Relaxed surfaces of C4SrPt (P6/mmm)

Miller indices refer to the conventional cell with roughly a = 4.9 Å, c = 8.9 Å. A slab's termination, or an adsorbate's site, needn't be the most stable one. Unless it was free, the lattice is the bulk crystal's, which may come from another functional.

A (0001) slab (16 C, 4 Pt and 4 Sr atoms), relaxed in r2SCAN with the first 11 atoms held:
24
Lattice="4.8836 0 0 -2.4418 4.2293 0 0 0 30.4322" pbc="T T F"
C 1.223 0.706 13.87
C 3.66 0.706 13.87
C 0 1.413 13.87
C 2.442 1.41 13.87
C 0 2.82 13.87
C 2.442 2.817 13.87
C -1.219 3.523 13.87
C 1.219 3.523 13.87
Sr 0 0 16.562
Pt 2.442 1.41 18.301
Pt 0 2.82 18.301
Sr 0 0 7.785
Pt 2.442 1.41 9.405
Pt 0 2.82 9.405
Sr 0 0 11.205
Sr 0 0 20.02
C 2.442 1.41 22.746
C 0 2.82 22.746
C 1.222 0.706 22.759
C 3.662 0.706 22.759
C 0 1.411 22.759
C 2.442 2.818 22.759
C -1.22 3.524 22.759
C 1.22 3.524 22.759

A (10-13) slab (40 C, 10 Pt and 10 Sr atoms), relaxed in r2SCAN with the first 24 atoms held:
60
Lattice="4.8836 0 0 2.4418 15.4765 0 0 0 26.7049" pbc="T T F"
Sr 4.884 3.533 11.145
Pt 4.884 0.226 11.334
C 3.665 7.963 11.335
C 6.102 7.963 11.335
C 2.442 7.384 11.739
C 4.884 7.386 11.738
C 2.442 6.23 12.545
C 4.884 6.233 12.544
C 1.223 5.654 12.948
C 3.66 5.654 12.948
Pt 2.442 13.391 12.949
Sr 2.442 10.084 13.138
Sr 2.442 0.066 13.567
C 1.223 4.496 13.757
C 3.66 4.496 13.757
Pt 4.884 12.235 13.756
C 2.442 3.919 14.16
C 4.884 3.917 14.161
C 2.442 2.765 14.965
C 4.884 2.763 14.967
C 1.219 2.186 15.37
C 3.665 2.186 15.37
Pt 4.884 9.924 15.371
Sr 4.884 6.616 15.56
C 2.442 13.517 8.083
C 4.884 13.537 8.054
Sr 4.884 0.62 8.299
C 3.665 12.82 8.272
C 6.102 12.82 8.272
Pt 4.884 4.142 8.447
Sr 2.442 6.068 8.908
C 3.664 11.486 8.865
C 6.104 11.486 8.865
Pt 2.442 3.193 9.081
C 2.442 10.875 9.239
C 4.884 10.866 9.233
C 2.442 9.683 10.035
C 4.884 9.685 10.044
C 3.665 9.105 10.464
C 6.103 9.105 10.464
Pt 2.442 1.168 10.699
Sr 4.884 13.474 10.763
Sr 2.442 12.152 15.942
Pt 2.442 8.981 16.006
C 1.219 1.044 16.241
C 3.665 1.044 16.241
C 2.442 0.466 16.67
C 4.884 0.465 16.661
C 2.442 14.76 17.472
C 4.884 14.751 17.466
Pt 2.442 6.956 17.624
Sr 2.442 4.082 17.797
C 3.662 14.14 17.84
C 6.105 14.14 17.84
Pt 4.884 6.007 18.258
Sr 4.884 9.529 18.406
C 3.66 12.806 18.433
C 6.107 12.806 18.433
C 4.884 12.109 18.622
C 2.442 12.089 18.651

A (11-22) slab (40 C, 10 Pt and 10 Sr atoms), relaxed in r2SCAN:
60
Lattice="8.4586 0 0 0 10.1187 0 0 0 26.0971" pbc="T T F"
C 0.617 8.404 7.794
C 7.841 8.404 7.794
Sr 4.229 0.081 8.411
C 1.501 7.833 8.741
C 6.958 7.833 8.741
C 2.862 8.039 8.851
C 5.597 8.039 8.851
Pt 1.314 2.354 9.408
Pt 7.145 2.354 9.408
C 0.708 7.065 9.71
C 7.75 7.065 9.71
C 3.505 7.253 9.823
C 4.954 7.253 9.823
Sr 4.229 3.902 9.946
Sr 0 9.895 10.198
C 1.401 6.483 10.81
C 2.814 6.512 10.829
C 5.645 6.512 10.829
C 7.057 6.483 10.81
Pt 2.917 1.345 11.146
Pt 5.541 1.345 11.146
C 0.702 5.916 11.911
C 3.519 5.928 11.929
C 4.94 5.928 11.929
C 7.757 5.916 11.911
Sr 0 2.984 11.999
Sr 4.229 8.797 12.188
Pt 1.375 0.345 13.049
Pt 7.083 0.345 13.049
C 1.413 5.405 13.049
C 2.813 5.405 13.049
C 5.646 5.405 13.049
C 7.045 5.405 13.049
Sr 4.229 2.013 13.909
Sr 0 7.825 14.098
C 0.702 4.894 14.187
C 3.519 4.881 14.168
C 4.94 4.881 14.168
C 7.757 4.894 14.187
Pt 2.917 9.465 14.951
Pt 5.541 9.465 14.951
C 1.401 4.326 15.287
C 2.814 4.297 15.268
C 5.645 4.297 15.268
C 7.057 4.326 15.287
Sr 0 0.914 15.899
Sr 4.229 6.908 16.151
C 3.505 3.556 16.274
C 4.954 3.556 16.274
C 0.708 3.744 16.388
C 7.75 3.744 16.388
Pt 1.314 8.455 16.689
Pt 7.145 8.455 16.689
C 2.862 2.77 17.246
C 5.597 2.77 17.246
C 1.501 2.977 17.356
C 6.958 2.977 17.356
Sr 4.229 0.609 17.686
C 0.617 2.406 18.303
C 7.841 2.406 18.303

A (11-23) slab (48 C, 12 Pt and 12 Sr atoms), relaxed in r2SCAN with the first 30 atoms held:
72
Lattice="8.4586 0 0 4.2293 11.4978 0 0 0 27.026" pbc="T T F"
Sr 4.229 10.462 11.464
C 2.82 6.831 11.631
C 5.639 6.831 11.631
C 7.046 6.831 11.631
C 9.871 6.831 11.631
Sr 4.229 3.2 11.798
Pt 2.82 0.304 12.572
Pt 5.639 0.304 12.572
C 3.523 6.054 12.57
C 4.936 6.054 12.57
C 7.752 6.051 12.574
C 9.165 6.051 12.574
Sr 8.459 8.906 13.346
C 2.817 5.275 13.513
C 5.642 5.275 13.513
C 7.049 5.275 13.513
C 9.868 5.275 13.513
Sr 8.459 1.644 13.68
C 3.523 4.496 14.456
C 4.936 4.496 14.456
C 7.752 4.499 14.452
C 9.165 4.499 14.452
Pt 5.639 10.246 14.454
Pt 11.278 10.246 14.454
Sr 4.229 7.35 15.228
C 1.413 3.719 15.395
C 2.82 3.719 15.395
C 5.639 3.719 15.395
C 7.046 3.719 15.395
Sr 4.229 0.089 15.562
Sr 8.459 1.033 8.052
C 7.024 10.149 8.054
C 9.893 10.149 8.054
C 5.708 10.273 8.107
C 11.21 10.273 8.107
C 7.755 9.161 8.757
C 9.162 9.161 8.757
C 3.517 9.316 8.853
C 4.942 9.316 8.853
Pt 2.882 3.036 9.243
Pt 5.576 3.036 9.243
Sr 4.229 0.352 9.583
C 5.632 8.414 9.72
C 7.046 8.364 9.691
C 9.871 8.364 9.691
C 11.286 8.414 9.72
Sr 8.459 4.407 10.188
C 7.75 7.569 10.635
C 9.167 7.569 10.635
C 3.524 7.608 10.668
C 4.934 7.608 10.668
Pt 1.339 1.715 10.879
Pt 7.119 1.715 10.879
Pt 7.128 8.889 16.163
Pt 9.79 8.889 16.163
C 3.52 2.914 16.349
C 4.939 2.914 16.349
C 7.745 2.977 16.407
C 9.172 2.977 16.407
Sr 8.459 6.255 16.927
C 2.842 2.085 17.287
C 5.617 2.085 17.287
Sr 4.229 10.447 17.286
C 1.437 2.191 17.355
C 7.022 2.191 17.355
Pt 2.923 7.765 17.844
Pt 5.536 7.765 17.844
C 3.545 1.074 18.014
C 4.913 1.074 18.014
C 0.639 1.465 18.26
C 7.82 1.465 18.26
Sr 8.459 10.114 18.751

A (10-12) slab (32 C, 8 Pt and 8 Sr atoms), relaxed in r2SCAN with the first 16 atoms held:
48
Lattice="4.8836 0 0 0 12.251 0 0 0 26.9794" pbc="T T F"
C 1.223 6.898 11.449
C 3.66 6.898 11.449
C 1.223 5.923 12.471
C 3.66 5.923 12.471
C 0 5.436 12.982
C 2.442 5.437 12.98
Pt 0 11.563 12.98
Sr 2.442 1.543 13.161
Sr 0 8.358 13.819
C 0 4.464 14
C 2.442 4.466 13.998
Pt 2.442 10.59 14
C 1.219 3.978 14.509
C 3.665 3.978 14.509
C 1.219 3.003 15.53
C 3.665 3.003 15.53
Sr 0 0.915 7.93
C 0 10.65 8.149
C 2.442 10.688 8.133
Pt 2.442 3.39 8.293
C 1.225 10.024 8.49
C 3.658 10.024 8.49
C 1.223 8.853 9.356
C 3.661 8.853 9.356
C 0 8.349 9.86
C 2.442 8.333 9.855
Sr 0 4.084 10.007
Pt 2.442 1.785 10.266
C 0 7.365 10.9
C 2.442 7.379 10.917
Sr 2.442 11.047 10.893
Pt 0 1.107 11.078
Pt 2.442 8.795 15.902
C 0 2.523 16.062
C 2.442 2.536 16.08
Sr 0 11.106 16.087
Pt 0 8.117 16.713
Sr 2.442 5.818 16.972
C 0 1.568 17.125
C 2.442 1.552 17.119
C 1.219 1.049 17.624
C 3.665 1.049 17.624
C 1.216 12.129 18.49
C 3.667 12.129 18.49
Pt 0 6.511 18.687
C 0 11.464 18.847
C 2.442 11.503 18.83
Sr 2.442 8.987 19.05

A (10-10) slab (24 C, 6 Pt and 6 Sr atoms), relaxed in r2SCAN:
36
Lattice="4.8836 0 0 0 8.8622 0 0 0 28.0879" pbc="T T F"
Sr 0 5.357 7.967
C 1.216 7.534 8.544
C 3.667 7.534 8.544
C 2.442 7.933 9.138
C 0 7.941 9.165
Pt 2.442 4.125 9.829
C 0 8.485 10.501
C 2.442 8.508 10.475
Pt 0 4.202 10.858
C 1.22 8.65 11.189
C 3.664 8.65 11.189
Sr 2.442 6.075 11.953
Sr 2.442 2.519 12.173
C 1.22 8.789 12.618
C 3.664 8.789 12.618
C 0 8.84 13.326
C 2.442 8.809 13.333
Pt 0 4.397 13.463
Pt 2.442 4.465 14.625
C 2.442 0.022 14.762
C 0 0.053 14.755
C 1.222 0.073 15.47
C 3.661 0.073 15.47
Sr 0 6.343 15.915
Sr 0 2.787 16.135
C 1.222 0.212 16.899
C 3.662 0.212 16.899
Pt 2.442 4.66 17.23
C 0 0.354 17.613
C 2.442 0.378 17.587
Pt 0 4.737 18.259
C 0 0.93 18.95
C 2.442 0.922 18.923
C 1.226 1.328 19.544
C 3.658 1.328 19.544
Sr 2.442 3.505 20.121

A (11-22) slab (40 C, 10 Pt and 10 Sr atoms), relaxed in r2SCAN with the first 24 atoms held:
60
Lattice="8.4586 0 0 0 10.1187 0 0 0 25.8649" pbc="T T F"
Pt 2.82 1.524 10.91
Pt 5.639 1.524 10.91
C 1.41 6.583 10.91
C 2.817 6.583 10.91
C 5.642 6.583 10.91
C 7.049 6.583 10.91
Sr 0 3.047 11.749
C 0.706 5.995 11.977
C 3.523 5.993 11.981
C 4.936 5.993 11.981
C 7.752 5.995 11.977
Sr 4.229 8.941 12.209
Pt 1.41 0.345 13.049
Pt 7.049 0.345 13.049
C 1.413 5.405 13.049
C 2.82 5.405 13.049
C 5.639 5.405 13.049
C 7.046 5.405 13.049
Sr 4.229 1.868 13.888
C 0.706 4.814 14.12
C 3.523 4.817 14.116
C 4.936 4.817 14.116
C 7.752 4.814 14.12
Sr 0 7.763 14.348
C 0.63 8.342 7.745
C 7.828 8.342 7.745
Sr 4.229 1.01 7.944
C 3.547 8.717 7.919
C 4.911 8.717 7.919
C 1.436 7.741 8.723
C 7.023 7.741 8.723
C 2.842 7.839 8.767
C 5.616 7.839 8.767
Pt 1.312 2.582 9.129
Pt 7.146 2.582 9.129
C 0.71 7.126 9.789
C 7.748 7.126 9.789
C 3.52 7.174 9.816
C 4.939 7.174 9.816
Sr 4.229 4.065 9.985
Sr 0 10.062 9.968
Pt 2.896 9.402 14.969
Pt 5.563 9.402 14.969
C 1.408 4.235 15.216
C 2.821 4.212 15.213
C 5.637 4.212 15.213
C 7.051 4.235 15.216
Sr 0 0.869 15.969
Sr 4.229 6.849 16.171
C 3.513 3.53 16.267
C 4.945 3.53 16.267
C 0.704 3.638 16.294
C 7.755 3.638 16.294
Pt 1.349 8.43 16.821
Pt 7.109 8.43 16.821
C 2.761 2.723 17.175
C 5.698 2.723 17.175
C 1.436 2.813 17.178
C 7.023 2.813 17.178
Sr 4.229 0.493 17.617

A (10-11) slab (24 C, 6 Pt and 6 Sr atoms), relaxed in r2SCAN:
36
Lattice="4.8836 0 0 2.4418 9.8197 0 0 0 25.5785" pbc="T T F"
Sr 2.442 0.697 7.673
C 3.667 8.293 7.985
C 6.1 8.293 7.985
Pt 4.884 2.647 8.384
C 4.884 7.746 8.482
C 2.442 7.756 8.452
C 2.442 6.81 9.56
C 4.884 6.829 9.594
Sr 2.442 3.636 9.893
C 3.664 6.444 10.188
C 6.103 6.444 10.188
Pt 4.884 1.56 10.713
C 3.665 5.816 11.477
C 6.103 5.816 11.477
Pt 2.442 1.045 11.684
Sr 2.442 8.625 11.803
C 2.442 5.539 12.135
C 4.884 5.539 12.128
C 4.884 4.993 13.444
C 2.442 4.992 13.45
Sr 4.884 1.907 13.776
Pt 4.884 9.487 13.894
C 1.223 4.715 14.101
C 3.661 4.715 14.101
Pt 2.442 8.972 14.866
C 1.223 4.087 15.391
C 3.661 4.087 15.391
Sr 4.884 6.895 15.685
C 2.442 3.702 15.984
C 4.884 3.722 16.018
C 2.442 2.786 17.097
C 4.884 2.776 17.126
Pt 2.442 7.884 17.195
C 1.225 2.239 17.594
C 3.658 2.239 17.594
Sr 2.442 0.015 17.905

A (11-23) slab (48 C, 12 Pt and 12 Sr atoms), relaxed in r2SCAN with the first 24 atoms held:
72
Lattice="8.4586 0 0 4.2293 11.4978 0 0 0 25.92" pbc="T T F"
Sr 4.229 10.462 11.464
C 2.82 6.831 11.631
C 5.639 6.831 11.631
C 7.046 6.831 11.631
C 9.871 6.831 11.631
Sr 4.229 3.2 11.798
Pt 2.82 0.304 12.572
Pt 5.639 0.304 12.572
C 3.523 6.054 12.57
C 4.936 6.054 12.57
C 7.752 6.051 12.574
C 9.165 6.051 12.574
Sr 8.459 8.906 13.346
C 2.817 5.275 13.513
C 5.642 5.275 13.513
C 7.049 5.275 13.513
C 9.868 5.275 13.513
Sr 8.459 1.644 13.68
C 3.523 4.496 14.456
C 4.936 4.496 14.456
C 7.752 4.499 14.452
C 9.165 4.499 14.452
Pt 5.639 10.246 14.454
Pt 11.278 10.246 14.454
Sr 8.459 1.046 8.113
C 7.024 10.195 8.083
C 9.894 10.195 8.083
C 5.693 10.273 8.108
C 11.224 10.273 8.108
Sr 4.229 5.766 8.585
C 7.753 9.176 8.747
C 9.164 9.176 8.747
C 3.515 9.277 8.805
C 4.943 9.277 8.805
Pt 2.839 3.244 9.224
Pt 5.62 3.244 9.224
Sr 4.229 0.422 9.521
C 5.637 8.389 9.69
C 7.052 8.355 9.674
C 9.865 8.355 9.674
C 11.28 8.389 9.69
Sr 8.459 4.42 10.256
C 7.753 7.571 10.633
C 9.165 7.571 10.633
C 3.522 7.611 10.667
C 4.937 7.611 10.667
Pt 1.405 1.73 10.893
Pt 7.053 1.73 10.893
Sr 4.229 7.567 14.83
C 2.823 3.75 15.439
C 5.635 3.75 15.439
C 1.415 3.75 15.438
C 7.043 3.75 15.438
Sr 4.229 0.234 15.633
Pt 7.171 8.86 16.069
Pt 9.747 8.86 16.069
C 3.52 3.016 16.441
C 4.939 3.016 16.441
C 7.748 2.977 16.407
C 9.169 2.977 16.407
Sr 8.459 6.172 16.986
C 1.393 2.138 17.324
C 7.065 2.138 17.324
C 2.798 2.205 17.369
C 5.661 2.205 17.369
Pt 2.925 7.423 17.4
Pt 5.533 7.423 17.4
Sr 4.229 10.158 17.64
C 0.669 1.163 18.04
C 7.789 1.163 18.04
C 3.597 1.403 18.202
C 4.862 1.403 18.202
